Relaxed structures from a DFT study of the reaction H2 → H* + H* (dissociative adsorption) on bare Rh(111)

They can include metastable forms and reference structures, such as a clean host or a free molecule. Learned potentials proposed many of the starting structures, and made any amorphous part.

A slab (H2Rh64, net moment 0.7 μB), relaxed in r2SCAN+rVV10 with the first 32 atoms held:
66
Lattice="10.7142 0 0 -5.3571 9.2788 0 0 0 22.5" pbc="T T F"
Rh 0 1.546 6
Rh 2.679 1.546 6
Rh 5.357 1.546 6
Rh 8.036 1.546 6
Rh -1.339 3.866 6
Rh 1.339 3.866 6
Rh 4.018 3.866 6
Rh 6.696 3.866 6
Rh -2.679 6.186 6
Rh 0 6.186 6
Rh 2.679 6.186 6
Rh 5.357 6.186 6
Rh -4.018 8.506 6
Rh -1.339 8.506 6
Rh 1.339 8.506 6
Rh 4.018 8.506 6
Rh 1.339 0.773 8.187
Rh 4.018 0.773 8.187
Rh 6.696 0.773 8.187
Rh 9.375 0.773 8.187
Rh 0 3.093 8.187
Rh 2.679 3.093 8.187
Rh 5.357 3.093 8.187
Rh 8.036 3.093 8.187
Rh -1.339 5.413 8.187
Rh 1.339 5.413 8.187
Rh 4.018 5.413 8.187
Rh 6.696 5.413 8.187
Rh -2.679 7.732 8.187
Rh 0 7.732 8.187
Rh 2.679 7.732 8.187
Rh 5.357 7.732 8.187
Rh 0 -0.001 10.339
Rh 2.682 0.002 10.339
Rh 8.031 0.002 10.339
Rh 1.345 2.318 10.342
Rh 9.367 2.317 10.342
Rh -0.001 4.639 10.337
Rh 2.683 4.634 10.341
Rh 5.357 4.635 10.339
Rh 8.029 4.634 10.343
Rh -4.019 6.959 10.339
Rh -1.338 6.965 10.343
Rh 1.337 6.965 10.341
Rh 4.018 6.959 10.339
Rh 5.358 0.01 10.354
Rh 4.027 2.315 10.354
Rh 6.688 2.315 10.352
Rh -0.002 1.545 12.497
Rh 2.657 1.548 12.496
Rh 8.052 1.545 12.497
Rh -1.336 3.868 12.498
Rh 1.334 3.869 12.498
Rh 4.008 3.882 12.495
Rh 6.705 3.882 12.499
Rh -2.681 6.185 12.497
Rh 0 6.18 12.498
Rh 2.679 6.186 12.498
Rh 5.356 6.189 12.498
Rh -4.022 8.503 12.499
Rh -1.348 8.487 12.498
Rh 1.348 8.49 12.494
Rh 4.019 8.504 12.498
Rh 5.353 1.546 12.656
H 4.974 1.228 14.212
H 5.729 1.853 14.215

A slab (H2Rh64, net moment 0.7 μB), relaxed in r2SCAN+rVV10 with the first 32 atoms held:
66
Lattice="10.7142 0 0 -5.3571 9.2788 0 0 0 22.5" pbc="T T F"
Rh 0 1.546 6
Rh 2.679 1.546 6
Rh 5.357 1.546 6
Rh 8.036 1.546 6
Rh -1.339 3.866 6
Rh 1.339 3.866 6
Rh 4.018 3.866 6
Rh 6.696 3.866 6
Rh -2.679 6.186 6
Rh 0 6.186 6
Rh 2.679 6.186 6
Rh 5.357 6.186 6
Rh -4.018 8.506 6
Rh -1.339 8.506 6
Rh 1.339 8.506 6
Rh 4.018 8.506 6
Rh 1.339 0.773 8.187
Rh 4.018 0.773 8.187
Rh 6.696 0.773 8.187
Rh 9.375 0.773 8.187
Rh 0 3.093 8.187
Rh 2.679 3.093 8.187
Rh 5.357 3.093 8.187
Rh 8.036 3.093 8.187
Rh -1.339 5.413 8.187
Rh 1.339 5.413 8.187
Rh 4.018 5.413 8.187
Rh 6.696 5.413 8.187
Rh -2.679 7.732 8.187
Rh 0 7.732 8.187
Rh 2.679 7.732 8.187
Rh 5.357 7.732 8.187
Rh 0 0 10.339
Rh 2.681 0.007 10.342
Rh 5.356 0.008 10.344
Rh 8.037 0.001 10.339
Rh -1.34 2.319 10.339
Rh 1.343 2.322 10.339
Rh 6.693 2.322 10.339
Rh 0.006 4.638 10.341
Rh 8.029 4.638 10.342
Rh -1.339 6.96 10.337
Rh 1.345 6.955 10.343
Rh 4.018 6.955 10.339
Rh 6.692 6.955 10.342
Rh 4.018 2.329 10.352
Rh 2.686 4.635 10.352
Rh 5.347 4.634 10.355
Rh -0.002 1.546 12.498
Rh 2.669 1.533 12.496
Rh 5.367 1.53 12.499
Rh 8.039 1.546 12.499
Rh -1.338 3.866 12.497
Rh 1.322 3.866 12.495
Rh 6.716 3.868 12.496
Rh -2.674 6.189 12.498
Rh -0.004 6.189 12.498
Rh 2.668 6.203 12.499
Rh 5.369 6.204 12.496
Rh -4.017 8.507 12.498
Rh -1.339 8.502 12.498
Rh 1.341 8.507 12.497
Rh 4.019 8.51 12.499
Rh 4.022 3.869 12.653
H 4.224 3.446 14.221
H 3.79 4.314 14.209

A slab (H2Rh64, net moment 0.2 μB), relaxed in r2SCAN+rVV10 with the first 32 atoms held:
66
Lattice="10.7142 0 0 -5.3571 9.2788 0 0 0 22.5" pbc="T T F"
Rh 0 1.546 6
Rh 2.679 1.546 6
Rh 5.357 1.546 6
Rh 8.036 1.546 6
Rh -1.339 3.866 6
Rh 1.339 3.866 6
Rh 4.018 3.866 6
Rh 6.696 3.866 6
Rh -2.679 6.186 6
Rh 0 6.186 6
Rh 2.679 6.186 6
Rh 5.357 6.186 6
Rh -4.018 8.506 6
Rh -1.339 8.506 6
Rh 1.339 8.506 6
Rh 4.018 8.506 6
Rh 1.339 0.773 8.187
Rh 4.018 0.773 8.187
Rh 6.696 0.773 8.187
Rh 9.375 0.773 8.187
Rh 0 3.093 8.187
Rh 2.679 3.093 8.187
Rh 5.357 3.093 8.187
Rh 8.036 3.093 8.187
Rh -1.339 5.413 8.187
Rh 1.339 5.413 8.187
Rh 4.018 5.413 8.187
Rh 6.696 5.413 8.187
Rh -2.679 7.732 8.187
Rh 0 7.732 8.187
Rh 2.679 7.732 8.187
Rh 5.357 7.732 8.187
Rh 0.001 0 10.339
Rh 2.681 0.002 10.346
Rh 5.354 0.004 10.348
Rh 8.032 0.002 10.341
Rh 1.343 2.318 10.34
Rh 6.691 2.32 10.348
Rh 9.372 2.32 10.34
Rh -0.001 4.639 10.338
Rh 2.682 4.637 10.34
Rh 5.356 4.636 10.346
Rh 8.034 4.638 10.338
Rh -4.018 6.96 10.341
Rh -1.339 6.96 10.338
Rh 1.338 6.961 10.34
Rh 4.019 6.958 10.339
Rh 4.018 2.319 10.351
Rh -0.003 1.546 12.497
Rh 8.049 1.539 12.501
Rh 2.64 1.552 12.526
Rh -1.336 3.865 12.496
Rh 1.338 3.867 12.495
Rh 3.994 3.897 12.526
Rh 6.725 3.885 12.52
Rh -2.679 6.186 12.495
Rh 0.002 6.183 12.496
Rh 2.678 6.189 12.496
Rh 5.356 6.201 12.501
Rh -4.031 8.499 12.502
Rh -1.342 8.471 12.521
Rh 1.352 8.497 12.501
Rh 4.018 8.506 12.497
Rh 5.381 1.533 12.555
H 4.017 0.747 13.49
H 5.378 3.108 13.491

A slab (H2Rh64, net moment 0.1 μB), relaxed in r2SCAN+rVV10 with the first 32 atoms held:
66
Lattice="10.7142 0 0 -5.3571 9.2788 0 0 0 22.5" pbc="T T F"
Rh 0 1.546 6
Rh 2.679 1.546 6
Rh 5.357 1.546 6
Rh 8.036 1.546 6
Rh -1.339 3.866 6
Rh 1.339 3.866 6
Rh 4.018 3.866 6
Rh 6.696 3.866 6
Rh -2.679 6.186 6
Rh 0 6.186 6
Rh 2.679 6.186 6
Rh 5.357 6.186 6
Rh -4.018 8.506 6
Rh -1.339 8.506 6
Rh 1.339 8.506 6
Rh 4.018 8.506 6
Rh 1.339 0.773 8.187
Rh 4.018 0.773 8.187
Rh 6.696 0.773 8.187
Rh 9.375 0.773 8.187
Rh 0 3.093 8.187
Rh 2.679 3.093 8.187
Rh 5.357 3.093 8.187
Rh 8.036 3.093 8.187
Rh -1.339 5.413 8.187
Rh 1.339 5.413 8.187
Rh 4.018 5.413 8.187
Rh 6.696 5.413 8.187
Rh -2.679 7.732 8.187
Rh 0 7.732 8.187
Rh 2.679 7.732 8.187
Rh 5.357 7.732 8.187
Rh 0 0 10.339
Rh 2.679 0.003 10.339
Rh 5.355 0.001 10.34
Rh 8.035 0 10.339
Rh -1.339 2.32 10.339
Rh 1.342 2.322 10.34
Rh 4.018 2.321 10.348
Rh 6.694 2.32 10.339
Rh 0.002 4.638 10.339
Rh 2.68 4.639 10.348
Rh 5.354 4.637 10.34
Rh 8.033 4.638 10.34
Rh -1.339 6.959 10.339
Rh 1.339 6.957 10.34
Rh 4.017 6.958 10.339
Rh 6.694 6.957 10.34
Rh 0 1.546 12.497
Rh 2.655 1.519 12.529
Rh 5.383 1.53 12.53
Rh 8.035 1.545 12.497
Rh -1.341 3.865 12.497
Rh 1.304 3.859 12.528
Rh 6.706 3.871 12.494
Rh -2.68 6.185 12.497
Rh -0.014 6.192 12.494
Rh 2.677 6.218 12.53
Rh 5.367 6.192 12.494
Rh -4.02 8.505 12.497
Rh -1.341 8.491 12.494
Rh 1.34 8.506 12.498
Rh 4.018 8.506 12.497
Rh 4.036 3.877 12.573
H 4.034 2.297 13.492
H 2.666 4.663 13.493

A slab (H2Rh64, net moment 0.2 μB), relaxed in r2SCAN+rVV10 with the first 32 atoms held:
66
Lattice="10.7142 0 0 -5.3571 9.2788 0 0 0 22.5" pbc="T T F"
Rh 0 1.546 6
Rh 2.679 1.546 6
Rh 5.357 1.546 6
Rh 8.036 1.546 6
Rh -1.339 3.866 6
Rh 1.339 3.866 6
Rh 4.018 3.866 6
Rh 6.696 3.866 6
Rh -2.679 6.186 6
Rh 0 6.186 6
Rh 2.679 6.186 6
Rh 5.357 6.186 6
Rh -4.018 8.506 6
Rh -1.339 8.506 6
Rh 1.339 8.506 6
Rh 4.018 8.506 6
Rh 1.339 0.773 8.187
Rh 4.018 0.773 8.187
Rh 6.696 0.773 8.187
Rh 9.375 0.773 8.187
Rh 0 3.093 8.187
Rh 2.679 3.093 8.187
Rh 5.357 3.093 8.187
Rh 8.036 3.093 8.187
Rh -1.339 5.413 8.187
Rh 1.339 5.413 8.187
Rh 4.018 5.413 8.187
Rh 6.696 5.413 8.187
Rh -2.679 7.732 8.187
Rh 0 7.732 8.187
Rh 2.679 7.732 8.187
Rh 5.357 7.732 8.187
Rh 5.356 0.009 10.348
Rh 8.033 0.002 10.34
Rh 10.713 0 10.338
Rh 1.339 2.322 10.334
Rh 6.69 2.322 10.349
Rh 9.371 2.32 10.34
Rh -2.673 4.642 10.327
Rh 0.004 4.639 10.339
Rh 2.686 4.635 10.348
Rh 5.357 4.633 10.348
Rh -1.337 6.963 10.339
Rh 1.34 6.959 10.34
Rh 4.018 6.957 10.34
Rh 6.695 6.955 10.34
Rh -2.677 9.277 10.334
Rh 4.014 2.317 10.351
Rh -0.011 1.544 12.498
Rh 2.612 1.508 12.521
Rh 8.041 1.536 12.5
Rh -1.334 3.866 12.494
Rh 1.327 3.872 12.493
Rh 6.75 3.897 12.513
Rh -2.676 6.19 12.494
Rh 0.001 6.186 12.497
Rh 2.678 6.188 12.5
Rh 5.352 6.196 12.5
Rh -4.025 8.497 12.498
Rh -1.341 8.492 12.493
Rh 1.34 8.504 12.5
Rh 4.014 8.503 12.497
Rh 5.369 1.524 12.575
Rh 4.005 3.888 12.574
H 3.836 2.227 13.487
H 5.509 3.172 13.5

A slab (H2Rh64, net moment 0.2 μB), relaxed in r2SCAN+rVV10 with the first 32 atoms held:
66
Lattice="10.7142 0 0 -5.3571 9.2788 0 0 0 22.5" pbc="T T F"
Rh 0 1.546 6
Rh 2.679 1.546 6
Rh 5.357 1.546 6
Rh 8.036 1.546 6
Rh -1.339 3.866 6
Rh 1.339 3.866 6
Rh 4.018 3.866 6
Rh 6.696 3.866 6
Rh -2.679 6.186 6
Rh 0 6.186 6
Rh 2.679 6.186 6
Rh 5.357 6.186 6
Rh -4.018 8.506 6
Rh -1.339 8.506 6
Rh 1.339 8.506 6
Rh 4.018 8.506 6
Rh 1.339 0.773 8.187
Rh 4.018 0.773 8.187
Rh 6.696 0.773 8.187
Rh 9.375 0.773 8.187
Rh 0 3.093 8.187
Rh 2.679 3.093 8.187
Rh 5.357 3.093 8.187
Rh 8.036 3.093 8.187
Rh -1.339 5.413 8.187
Rh 1.339 5.413 8.187
Rh 4.018 5.413 8.187
Rh 6.696 5.413 8.187
Rh -2.679 7.732 8.187
Rh 0 7.732 8.187
Rh 2.679 7.732 8.187
Rh 5.357 7.732 8.187
Rh 0 0.002 10.339
Rh 2.679 0.004 10.34
Rh 5.356 0.004 10.34
Rh 8.035 0.001 10.339
Rh -1.34 2.319 10.341
Rh 1.343 2.321 10.346
Rh 6.692 2.32 10.346
Rh 0.001 4.639 10.338
Rh 2.681 4.635 10.348
Rh 5.355 4.635 10.347
Rh 8.034 4.639 10.338
Rh -1.34 6.959 10.338
Rh 1.34 6.958 10.34
Rh 4.018 6.956 10.341
Rh 6.695 6.958 10.34
Rh 4.018 2.32 10.351
Rh -0.012 1.539 12.502
Rh 2.664 1.51 12.527
Rh 5.371 1.51 12.528
Rh 8.047 1.538 12.501
Rh -1.339 3.865 12.495
Rh 1.308 3.882 12.52
Rh 6.727 3.882 12.52
Rh -2.678 6.189 12.496
Rh -0.001 6.189 12.496
Rh 2.678 6.202 12.501
Rh 5.358 6.202 12.501
Rh -4.02 8.504 12.497
Rh -1.339 8.505 12.495
Rh 1.341 8.504 12.497
Rh 4.018 8.506 12.497
Rh 4.018 3.894 12.553
H 2.655 3.1 13.49
H 5.384 3.097 13.49
